Relaxed surfaces of Mn2Fe6GeAs7 (Pm)

Miller indices refer to the conventional cell with roughly a = 5.6 Å, b = 6.8 Å, c = 6.2 Å, beta = 89.8°. A slab's termination, or an adsorbate's site, needn't be the most stable one. Unless it was free, the lattice is the bulk crystal's, which may come from another functional.

A (101) slab (28 As, 24 Fe, 4 Ge and 8 Mn atoms), relaxed in RPBE with the first 32 atoms held:
64
Lattice="6.7829 0 0 0 16.427 0 0 0 21.522" pbc="T T F"
Fe 0 3.164 9.531
Fe 3.391 3.19 9.496
Fe 1.703 7.376 9.488
Fe 5.08 7.376 9.488
Fe 0 11.377 9.531
Fe 3.391 11.404 9.496
Fe 1.703 15.59 9.488
Fe 5.08 15.59 9.488
Ge 0 5.574 9.584
As 3.391 5.583 9.6
Ge 0 13.788 9.584
As 3.391 13.797 9.6
As 3.391 0.772 10.237
As 3.391 8.986 10.237
As 0 0.744 10.305
As 0 8.958 10.305
As 1.696 2.901 11.217
As 5.087 2.901 11.217
As 1.696 11.114 11.217
As 5.087 11.114 11.217
As 1.668 6.37 11.824
As 5.115 6.37 11.824
As 1.668 14.583 11.824
As 5.115 14.583 11.824
Mn 3.391 4.601 11.928
Mn 3.391 12.815 11.928
Fe 1.757 0.498 11.966
Fe 5.026 0.498 11.966
Mn 0 4.573 11.981
Fe 1.757 8.712 11.966
Fe 5.026 8.712 11.966
Mn 0 12.786 11.981
As 1.68 7.193 7.081
As 5.103 7.193 7.081
As 1.68 15.407 7.081
As 5.103 15.407 7.081
As 1.689 2.675 7.661
As 5.094 2.675 7.661
As 1.689 10.888 7.661
As 5.094 10.888 7.661
Mn 0 0.76 7.844
Mn 3.391 0.757 7.777
Mn 0 8.974 7.844
Mn 3.391 8.97 7.777
Fe 1.74 4.967 8.035
Fe 5.043 4.967 8.035
Fe 1.74 13.181 8.035
Fe 5.043 13.181 8.035
Fe 3.391 6.947 13.395
Fe 3.391 15.161 13.395
Fe 1.728 2.993 13.547
Fe 5.054 2.993 13.547
Fe 0 6.895 13.452
Fe 1.728 11.207 13.547
Fe 5.054 11.207 13.547
Fe 0 15.109 13.452
Ge 0 1.112 13.712
Ge 0 9.325 13.712
As 3.391 1.113 13.836
As 3.391 9.327 13.836
As 0 4.554 14.432
As 3.391 4.623 14.379
As 0 12.767 14.432
As 3.391 12.837 14.379

A (101) slab (28 As, 24 Fe, 4 Ge and 8 Mn atoms), relaxed in RPBE with the first 32 atoms held:
64
Lattice="6.7829 0 0 0 16.427 0 0 0 21.522" pbc="T T F"
As 0 4.554 5.84
As 0 12.767 5.84
As 3.391 4.623 5.893
As 3.391 12.837 5.893
As 3.391 1.113 6.436
As 3.391 9.327 6.436
Ge 0 1.112 6.56
Ge 0 9.325 6.56
Fe 1.728 2.993 6.725
Fe 5.054 2.993 6.725
Fe 1.728 11.207 6.725
Fe 5.054 11.207 6.725
Fe 0 6.895 6.82
Fe 0 15.109 6.82
Fe 3.391 6.947 6.877
Fe 3.391 15.161 6.877
Fe 1.757 0.498 8.306
Fe 5.026 0.498 8.306
Mn 0 4.573 8.291
Mn 3.391 4.601 8.344
Fe 1.757 8.712 8.306
Fe 5.026 8.712 8.306
Mn 0 12.786 8.291
Mn 3.391 12.815 8.344
As 1.668 6.37 8.448
As 5.115 6.37 8.448
As 1.668 14.583 8.448
As 5.115 14.583 8.448
As 1.696 2.901 9.055
As 5.087 2.901 9.055
As 1.696 11.114 9.055
As 5.087 11.114 9.055
As 0 0.741 10.013
As 0 8.954 10.013
As 3.391 0.768 10.08
As 3.391 8.982 10.08
Ge 0 5.558 10.69
As 3.391 5.566 10.679
Ge 0 13.772 10.69
As 3.391 13.779 10.679
Fe 1.707 7.368 10.775
Fe 5.076 7.368 10.775
Fe 1.707 15.581 10.775
Fe 5.076 15.581 10.775
Fe 0 3.132 10.884
Fe 3.391 3.154 10.906
Fe 0 11.345 10.884
Fe 3.391 11.368 10.906
Fe 1.733 4.944 12.246
Fe 5.05 4.944 12.246
Fe 1.733 13.157 12.246
Fe 5.05 13.157 12.246
Mn 0 0.74 12.469
Mn 3.391 0.735 12.536
Mn 3.391 8.948 12.536
Mn 0 8.953 12.469
As 1.69 2.66 12.704
As 5.093 2.66 12.704
As 1.69 10.874 12.704
As 5.093 10.874 12.704
As 1.681 7.175 13.189
As 5.102 7.175 13.189
As 1.681 15.388 13.189
As 5.102 15.388 13.189

A (101) slab with H added as an adsorbate (28 As, 24 Fe, 4 Ge, 1 H and 8 Mn atoms, net moment 0.1 μB), relaxed in RPBE with the first 32 atoms held:
65
Lattice="6.7829 0 0 0 16.427 0 0 0 21.522" pbc="T T F"
As 1.68 7.193 5.831
As 5.103 7.193 5.831
As 1.68 15.407 5.831
As 5.103 15.407 5.831
As 1.689 2.675 6.411
As 5.094 2.675 6.411
As 1.689 10.888 6.411
As 5.094 10.888 6.411
Mn 3.391 0.757 6.527
Mn 3.391 8.97 6.527
Mn 0 0.76 6.594
Mn 0 8.974 6.594
Fe 1.74 4.967 6.785
Fe 5.043 4.967 6.785
Fe 1.74 13.181 6.785
Fe 5.043 13.181 6.785
Fe 3.391 3.19 8.246
Fe 1.703 7.376 8.238
Fe 5.08 7.376 8.238
Fe 3.391 11.404 8.246
Fe 1.703 15.59 8.238
Fe 5.08 15.59 8.238
Fe 0 3.164 8.281
Ge 0 5.574 8.334
Fe 0 11.377 8.281
Ge 0 13.788 8.334
As 3.391 5.583 8.35
As 3.391 13.797 8.35
As 3.391 0.772 8.987
As 3.391 8.986 8.987
As 0 0.744 9.055
As 0 8.958 9.055
As 1.702 2.896 9.986
As 5.081 2.896 9.986
As 1.7 11.104 9.986
As 5.082 11.104 9.986
As 1.674 6.388 10.568
As 5.109 6.388 10.568
As 1.65 14.614 10.581
As 5.133 14.614 10.581
Mn 3.391 4.603 10.747
Mn 3.391 12.831 10.747
Fe 1.793 0.549 10.811
Fe 4.99 0.549 10.811
Mn 0 4.58 10.783
Fe 1.766 8.749 10.819
Fe 5.017 8.749 10.819
Mn 0 12.777 10.792
Fe 0 6.939 12.207
Fe 3.391 6.987 12.165
Fe 0 15.181 12.237
Fe 3.391 15.193 12.158
Fe 1.742 3.024 12.345
Fe 5.041 3.024 12.345
Fe 1.729 11.253 12.334
Fe 5.054 11.253 12.334
Ge 0 1.168 12.462
Ge 0 9.371 12.523
As 3.391 1.142 12.671
As 3.391 9.361 12.661
As 0 4.591 13.215
As 3.391 4.666 13.183
As 0 12.807 13.232
As 3.391 12.879 13.185
H 0 16.235 13.607

A (101) slab with H added as an adsorbate (28 As, 24 Fe, 4 Ge, 1 H and 8 Mn atoms, net moment 1 μB), relaxed in RPBE with the first 32 atoms held:
65
Lattice="6.7829 0 0 0 16.427 0 0 0 21.522" pbc="T T F"
As 0 4.554 5.84
As 0 12.767 5.84
As 3.391 4.623 5.893
As 3.391 12.837 5.893
As 3.391 1.113 6.436
As 3.391 9.327 6.436
Ge 0 1.112 6.56
Ge 0 9.325 6.56
Fe 1.728 2.993 6.725
Fe 5.054 2.993 6.725
Fe 1.728 11.207 6.725
Fe 5.054 11.207 6.725
Fe 0 6.895 6.82
Fe 0 15.109 6.82
Fe 3.391 6.947 6.877
Fe 3.391 15.161 6.877
Fe 1.757 0.498 8.306
Fe 5.026 0.498 8.306
Mn 0 4.573 8.291
Mn 3.391 4.601 8.344
Fe 1.757 8.712 8.306
Fe 5.026 8.712 8.306
Mn 0 12.786 8.291
Mn 3.391 12.815 8.344
As 1.668 6.37 8.448
As 5.115 6.37 8.448
As 1.668 14.583 8.448
As 5.115 14.583 8.448
As 1.696 2.901 9.055
As 5.087 2.901 9.055
As 1.696 11.114 9.055
As 5.087 11.114 9.055
As 0 0.746 10.015
As 0 8.956 10.001
As 3.391 0.765 10.077
As 3.391 8.979 10.085
As 3.391 5.593 10.59
Ge 0 13.774 10.688
As 3.391 13.782 10.68
Ge 0 5.542 10.845
Fe 1.69 7.363 10.782
Fe 5.093 7.363 10.782
Fe 1.706 15.584 10.777
Fe 5.076 15.584 10.777
Fe 0 3.151 10.914
Fe 3.391 3.153 10.867
Fe 0 11.348 10.884
Fe 3.391 11.37 10.91
Fe 1.729 13.155 12.246
Fe 5.054 13.155 12.246
Fe 1.943 4.941 12.288
Fe 4.839 4.941 12.288
Mn 0 0.744 12.47
Mn 3.391 0.729 12.534
Mn 3.391 8.944 12.543
Mn 0 8.961 12.451
As 1.712 2.659 12.698
As 5.071 2.659 12.698
As 1.687 10.871 12.707
As 5.096 10.871 12.707
H 3.391 4.988 13.198
As 1.684 7.183 13.187
As 5.099 7.183 13.187
As 1.682 15.388 13.191
As 5.1 15.388 13.191

A (101) slab with H added as an adsorbate (28 As, 24 Fe, 4 Ge, 1 H and 8 Mn atoms, net moment 0.3 μB), relaxed in RPBE with the first 32 atoms held:
65
Lattice="6.7829 0 0 0 16.427 0 0 0 21.522" pbc="T T F"
As 1.68 7.193 5.831
As 5.103 7.193 5.831
As 1.68 15.407 5.831
As 5.103 15.407 5.831
As 1.689 2.675 6.411
As 5.094 2.675 6.411
As 1.689 10.888 6.411
As 5.094 10.888 6.411
Mn 3.391 0.757 6.527
Mn 3.391 8.97 6.527
Mn 0 0.76 6.594
Mn 0 8.974 6.594
Fe 1.74 4.967 6.785
Fe 5.043 4.967 6.785
Fe 1.74 13.181 6.785
Fe 5.043 13.181 6.785
Fe 3.391 3.19 8.246
Fe 1.703 7.376 8.238
Fe 5.08 7.376 8.238
Fe 3.391 11.404 8.246
Fe 1.703 15.59 8.238
Fe 5.08 15.59 8.238
Fe 0 3.164 8.281
Ge 0 5.574 8.334
Fe 0 11.377 8.281
Ge 0 13.788 8.334
As 3.391 5.583 8.35
As 3.391 13.797 8.35
As 3.391 0.772 8.987
As 3.391 8.986 8.987
As 0 0.744 9.055
As 0 8.958 9.055
As 1.698 2.899 9.981
As 5.086 2.91 9.989
As 1.694 11.123 9.998
As 5.084 11.095 9.978
As 1.661 14.555 10.439
As 5.113 6.368 10.516
As 1.675 6.402 10.602
Mn 3.376 4.61 10.743
Fe 1.755 0.541 10.778
Fe 5.019 0.549 10.844
Mn 0.019 4.588 10.79
Fe 1.764 8.747 10.813
Fe 5.026 8.742 10.809
Mn 3.417 12.824 10.759
Mn 6.739 12.802 10.807
As 5.092 14.652 10.794
Fe 6.691 6.922 12.222
Fe 3.479 6.972 12.164
Fe 5.051 3.012 12.327
Fe 1.735 3.052 12.339
Fe 1.729 11.193 12.329
Fe 5.046 11.24 12.326
Fe 0.308 15.135 12.292
Fe 3.039 15.165 12.28
Ge 0.026 1.153 12.531
Ge -0.001 9.347 12.536
As 3.374 1.155 12.65
As 3.39 9.341 12.662
As 6.74 4.584 13.228
As 3.44 4.656 13.181
As 0.055 12.745 13.238
As 3.331 12.81 13.199
H 1.651 15.226 13.321

A (101) slab (28 As, 24 Fe, 4 Ge and 8 Mn atoms), relaxed in RPBE with the first 32 atoms held:
64
Lattice="6.7829 0 0 0 16.427 0 0 0 21.522" pbc="T T F"
As 1.68 7.193 5.831
As 5.103 7.193 5.831
As 1.68 15.407 5.831
As 5.103 15.407 5.831
As 1.689 2.675 6.411
As 5.094 2.675 6.411
As 1.689 10.888 6.411
As 5.094 10.888 6.411
Mn 3.391 0.757 6.527
Mn 3.391 8.97 6.527
Mn 0 0.76 6.594
Mn 0 8.974 6.594
Fe 1.74 4.967 6.785
Fe 5.043 4.967 6.785
Fe 1.74 13.181 6.785
Fe 5.043 13.181 6.785
Fe 3.391 3.19 8.246
Fe 1.703 7.376 8.238
Fe 5.08 7.376 8.238
Fe 3.391 11.404 8.246
Fe 1.703 15.59 8.238
Fe 5.08 15.59 8.238
Fe 0 3.164 8.281
Ge 0 5.574 8.334
Fe 0 11.377 8.281
Ge 0 13.788 8.334
As 3.391 5.583 8.35
As 3.391 13.797 8.35
As 3.391 0.772 8.987
As 3.391 8.986 8.987
As 0 0.744 9.055
As 0 8.958 9.055
As 1.697 2.886 9.985
As 5.085 2.899 9.989
As 1.698 11.114 9.989
As 5.086 11.099 9.985
As 5.111 6.372 10.528
As 1.671 14.584 10.527
As 1.674 6.402 10.6
As 5.11 14.618 10.602
Mn 3.377 4.607 10.742
Mn 3.408 12.822 10.741
Fe 1.755 0.534 10.818
Fe 5.018 0.543 10.82
Mn 0.015 4.583 10.788
Fe 5.026 8.748 10.819
Fe 1.766 8.754 10.82
Mn 6.765 12.797 10.789
Fe 6.705 6.937 12.218
Fe 3.465 6.98 12.167
Fe 0.082 15.149 12.222
Fe 3.313 15.192 12.17
Fe 5.05 3.013 12.326
Fe 1.729 3.053 12.335
Fe 1.734 11.224 12.325
Fe 5.05 11.269 12.334
Ge 0.001 1.152 12.543
Ge 0 9.366 12.54
As 3.389 1.144 12.662
As 3.391 9.358 12.663
As 6.742 4.592 13.223
As 3.432 4.658 13.179
As 0.044 12.801 13.223
As 3.348 12.872 13.179

A (101) slab with S added as an adsorbate (28 As, 24 Fe, 4 Ge, 8 Mn and 1 S atoms, net moment 0.5 μB), relaxed in RPBE with the first 32 atoms held:
65
Lattice="6.7829 0 0 0 16.427 0 0 0 21.522" pbc="T T F"
As 1.68 7.193 5.831
As 5.103 7.193 5.831
As 1.68 15.407 5.831
As 5.103 15.407 5.831
As 1.689 2.675 6.411
As 5.094 2.675 6.411
As 1.689 10.888 6.411
As 5.094 10.888 6.411
Mn 3.391 0.757 6.527
Mn 3.391 8.97 6.527
Mn 0 0.76 6.594
Mn 0 8.974 6.594
Fe 1.74 4.967 6.785
Fe 5.043 4.967 6.785
Fe 1.74 13.181 6.785
Fe 5.043 13.181 6.785
Fe 3.391 3.19 8.246
Fe 1.703 7.376 8.238
Fe 5.08 7.376 8.238
Fe 3.391 11.404 8.246
Fe 1.703 15.59 8.238
Fe 5.08 15.59 8.238
Fe 0 3.164 8.281
Ge 0 5.574 8.334
Fe 0 11.377 8.281
Ge 0 13.788 8.334
As 3.391 5.583 8.35
As 3.391 13.797 8.35
As 3.391 0.772 8.987
As 3.391 8.986 8.987
As 0 0.744 9.055
As 0 8.958 9.055
As 1.696 2.888 9.982
As 5.087 2.888 9.982
As 1.701 11.113 9.982
As 5.082 11.113 9.982
As 1.655 6.378 10.585
As 5.127 6.378 10.585
As 1.671 14.597 10.562
As 5.112 14.597 10.562
Mn 3.391 4.604 10.735
Mn 3.391 12.817 10.742
Fe 1.757 0.527 10.812
Fe 5.026 0.527 10.812
Mn 0 4.569 10.812
Fe 1.732 8.751 10.832
Fe 5.051 8.751 10.832
Mn 0 12.798 10.784
Fe 3.391 6.986 12.174
Fe 0 15.156 12.205
Fe 3.391 15.194 12.151
Fe 1.772 3.004 12.32
Fe 5.011 3.004 12.32
Fe 0 6.896 12.325
Fe 1.771 11.269 12.331
Fe 5.012 11.269 12.331
Ge 0 1.158 12.531
As 3.391 9.36 12.648
Ge 0 9.477 12.592
As 3.391 1.126 12.652
As 0 4.481 13.245
As 3.391 4.645 13.174
As 0 12.816 13.217
As 3.391 12.906 13.186
S 0 7.949 14.261
